Relaxed structures from a DFT study of the aqueous equilibrium [Mg(H2O)6]²⁺ ⇌ [Mg(OH)(H2O)5]⁺ + H⁺

They can include metastable forms and fragments. Learned potentials proposed many of the starting structures.

A dissolved species (12 H, 1 Mg and 6 O atoms, charge +2, singlet), relaxed in B3LYP-D4 in a continuum of water:
19
pbc="F F F"
Mg -0.001 -0.003 -0.002
O -0.398 0.721 1.914
O 0.259 -0.554 -1.996
O -0.36 -1.929 0.713
O -2.031 0.175 -0.444
O 0.507 1.951 -0.525
O 2.022 -0.386 0.329
H 2.301 -1.037 0.993
H -0.443 -1.014 -2.484
H -0.339 0.112 2.667
H 0.152 2.71 -0.035
H 0.295 -2.635 0.59
H -2.327 0.394 -1.342
H 0.493 2.212 -1.459
H -1.223 -2.341 0.55
H 2.633 0.362 0.424
H -0.021 1.56 2.224
H 1.089 -0.973 -2.271
H -2.609 0.675 0.154

A dissolved species (10 H, 1 Mg and 5 O atoms, charge +2, singlet), relaxed in B3LYP-D4 in a continuum of water:
16
pbc="F F F"
Mg -0.017 0.007 -0.027
O -1.07 0.195 -1.733
O 0.189 1.572 1.225
O 0.851 -1.747 0.457
O -1.754 -0.487 0.947
O 1.688 0.505 -1.057
H -2.035 0.173 -1.818
H -0.71 0.377 -2.615
H 0.95 2.172 1.268
H -0.416 1.827 1.938
H 1.684 -2.098 0.107
H 0.434 -2.457 0.969
H -1.79 -0.535 1.916
H -2.316 -1.209 0.625
H 2.563 0.365 -0.659
H 1.751 1.342 -1.545

A dissolved species (12 H, 1 Mg and 6 O atoms, charge +2, singlet), relaxed in B3LYP-D4 in a continuum of water:
19
pbc="F F F"
Mg -0.001 0.003 0.001
O -0.815 0.915 1.687
O 0.924 1.746 -0.683
O 1.638 -0.477 1.199
O -1.002 -1.783 0.417
O 0.909 -1.021 -1.573
O -1.67 0.637 -1.076
H -0.639 0.576 2.579
H -1.746 1.19 1.688
H 1.828 1.943 -0.391
H 0.451 2.592 -0.657
H 2.443 -0.832 0.791
H 1.939 0.125 1.899
H -0.54 -2.633 0.342
H -1.532 -1.846 1.227
H 0.497 -1.816 -1.946
H 1.231 -0.511 -2.333
H -2.35 -0.014 -1.315
H -1.566 1.205 -1.855

A dissolved species (12 H, 1 Mg and 6 O atoms, charge +2, singlet), relaxed in B3LYP-D4 in a continuum of water:
19
pbc="F F F"
Mg 0.001 0.001 -0.001
O -0.358 0.683 1.922
O 0.362 -0.678 -1.924
O -0.394 -1.939 0.614
O -2.001 0.262 -0.471
O 0.398 1.939 -0.614
O 2.003 -0.26 0.468
H 2.409 -1.063 0.827
H -0.292 -0.781 -2.631
H 0.292 0.782 2.633
H 0.376 2.734 -0.061
H -0.367 -2.735 0.063
H -2.709 -0.39 -0.359
H 0.619 2.227 -1.512
H -0.639 -2.222 1.507
H 2.713 0.391 0.362
H -1.212 0.967 2.28
H 1.21 -0.982 -2.279
H -2.411 1.065 -0.826

A dissolved species (10 H, 1 Mg and 5 O atoms, charge +2, singlet), relaxed in B3LYP-D4 in a continuum of water:
16
pbc="F F F"
Mg -0.016 0.002 -0.026
O -1.068 0.176 -1.736
O 0.19 1.566 1.227
O 0.848 -1.756 0.456
O -1.753 -0.487 0.951
O 1.689 0.504 -1.055
H -2.03 0.288 -1.794
H -0.7 0.439 -2.594
H 0.969 2.14 1.297
H -0.4 1.796 1.962
H 1.664 -2.116 0.074
H 0.393 -2.491 0.896
H -1.778 -0.563 1.919
H -2.337 -1.186 0.615
H 2.567 0.33 -0.68
H 1.761 1.357 -1.512

A dissolved species with 12 outer waters (36 H, 1 Mg and 18 O atoms, charge +2, singlet), relaxed in B3LYP-D4 in a continuum of water:
55
pbc="F F F"
Mg 0.694 0.311 -0.441
O 0.308 0.801 1.581
O 1.06 -0.076 -2.508
O 0.333 -1.666 -0.067
O -1.336 0.649 -0.894
O 1.144 2.328 -0.794
O 2.739 0.015 -0.121
H 3.094 -0.548 0.614
H 0.375 -0.611 -2.989
H -0.494 0.343 1.942
H 0.776 2.956 -0.134
H 0.805 -2.309 0.512
H -1.607 0.845 -1.824
H 0.902 2.659 -1.684
H -0.343 -2.172 -0.582
H 3.28 0.818 -0.121
H 0.153 1.768 1.699
H 1.91 -0.507 -2.684
H -1.987 -0.014 -0.553
O -1.732 -0.711 2.581
H -1.126 -1.37 3.021
H -2.267 -0.33 3.293
O 1.625 -3.368 1.628
H 2.466 -2.867 1.756
H 1.874 -4.266 1.363
O 1.934 -0.138 3.622
H 2.181 0.538 4.269
H 1.412 0.323 2.921
O -1.967 1.269 -3.491
H -1.196 1.86 -3.664
H -2.764 1.768 -3.723
O -0.091 3.499 1.364
H -1.037 3.466 1.07
H -0.001 4.257 1.961
O -3.036 -1.158 0.234
H -3.971 -0.916 0.318
H -2.648 -1.082 1.142
O -2.509 2.88 0.346
H -2.854 3.449 -0.359
H -2.112 2.108 -0.12
O 0.499 2.45 -3.5
H 0.869 1.549 -3.366
H 1.006 2.848 -4.223
O 3.569 -1.504 1.969
H 4.507 -1.578 2.202
H 3.131 -0.993 2.697
O -1.656 -2.849 -1.494
H -1.54 -2.332 -2.321
H -2.307 -2.342 -0.963
O -1.037 -1.282 -3.723
H -1.522 -0.428 -3.81
H -0.965 -1.646 -4.619
O 0.126 -2.298 3.736
H 0.763 -1.568 3.893
H 0.566 -2.828 3.035

A dissolved species with 12 outer waters (36 H, 1 Mg and 18 O atoms, charge +2, singlet), relaxed in B3LYP-D4 in a continuum of water:
55
pbc="F F F"
Mg 0.318 -0.279 -0.369
O -0.072 0.542 1.525
O 0.8 -1.037 -2.287
O -0.132 -2.152 0.406
O -1.691 -0.034 -0.935
O 0.798 1.67 -1.05
O 2.33 -0.638 0.125
H 2.425 -1.226 0.909
H 0.155 -1.638 -2.751
H 0.007 -0.057 2.306
H 0.326 2.441 -0.646
H 0.545 -2.56 0.985
H -1.88 0.091 -1.906
H 0.699 1.76 -2.025
H -0.584 -2.862 -0.104
H 2.868 0.164 0.288
H 0.487 1.325 1.762
H 1.649 -1.505 -2.288
H -2.111 0.716 -0.46
O 1.416 2.779 2.134
H 0.805 3.327 1.596
H 2.188 2.612 1.549
O 1.979 -2.412 2.182
H 1.529 -1.92 2.911
H 2.551 -3.071 2.602
O -1.082 -2.54 -3.458
H -0.843 -3.131 -4.188
H -1.355 -3.121 -2.704
O -3.609 -2.01 -0.439
H -2.951 -1.283 -0.546
H -3.835 -2.009 0.503
O -1.713 -3.791 -1.138
H -1.906 -4.732 -1.01
H -2.52 -3.291 -0.847
O 1.546 1.544 4.619
H 1.459 2.069 3.791
H 1.052 2.04 5.289
O -2.379 1.9 0.917
H -3.157 1.919 1.493
H -1.688 1.384 1.393
O -2.095 0.087 -3.591
H -1.836 -0.853 -3.701
H -1.293 0.59 -3.845
O 0.496 -0.828 3.825
H -0.18 -1.162 4.433
H 0.864 -0.002 4.238
O -0.446 3.717 0.279
H -1.292 3.268 0.511
H -0.683 4.558 -0.14
O 0.472 1.278 -3.753
H 0.793 0.394 -3.464
H 1.052 1.556 -4.478
O 3.234 1.978 0.205
H 2.497 2.018 -0.448
H 3.993 2.417 -0.207

A dissolved species with 12 outer waters (36 H, 1 Mg and 18 O atoms, charge +2, singlet), relaxed in B3LYP-D4 in a continuum of water:
55
pbc="F F F"
Mg -0.418 0.047 0.435
O -0.918 0.927 2.297
O -0.067 -0.729 -1.488
O -0.867 -1.824 1.242
O -2.412 0.3 -0.101
O 0.227 1.906 -0.318
O 1.578 -0.298 1.075
H 1.769 -1.264 1.187
H -0.71 -1.375 -1.866
H -1.159 0.26 2.958
H 0.188 2.744 0.22
H -0.09 -2.42 1.308
H -2.741 0.308 -1.028
H -0.152 2.105 -1.199
H -1.589 -2.349 0.81
H 2.233 0.058 0.435
H -0.318 1.566 2.769
H 0.835 -0.997 -1.791
H -2.878 1.028 0.369
O 1.657 -2.985 1.323
H 2.099 -3.429 2.062
H 2.083 -3.324 0.491
O -0.726 1.549 -2.935
H -0.196 1.755 -3.72
H -0.383 0.689 -2.595
O -2.86 -3.151 -0.032
H -2.795 -4.117 0.004
H -2.658 -2.911 -0.968
O -2.126 -2.202 -2.504
H -2.054 -2.738 -3.308
H -2.624 -1.388 -2.754
O 2.726 0.876 3.341
H 3.602 1.184 3.063
H 2.347 0.429 2.548
O 0.175 4.093 1.222
H 0.443 3.707 2.089
H 0.869 4.731 0.998
O 2.824 -3.643 -1.019
H 2.322 -4.276 -1.556
H 2.755 -2.786 -1.502
O -3.156 0.305 -2.768
H -2.412 0.888 -3.05
H -3.97 0.694 -3.119
O 0.743 2.674 3.491
H 0.547 2.945 4.4
H 1.56 2.107 3.529
O -3.235 2.336 1.56
H -3.995 2.147 2.13
H -2.461 1.957 2.029
O 2.852 1.138 -0.888
H 2.001 1.622 -0.786
H 3.561 1.785 -0.76
O 2.504 -1.193 -2.257
H 2.675 -1.123 -3.209
H 2.797 -0.338 -1.864
